Relaxed crystal structures

Mn3N2 (R-3c), relaxed in r2SCAN:
{"group": "R-3c", "cell": {"a": 5.073, "c": 14.454}, "sites": [["Mn", "18e", 0.324, 0, 0.25], ["N", "12c", 0, 0, 0.1556]]}
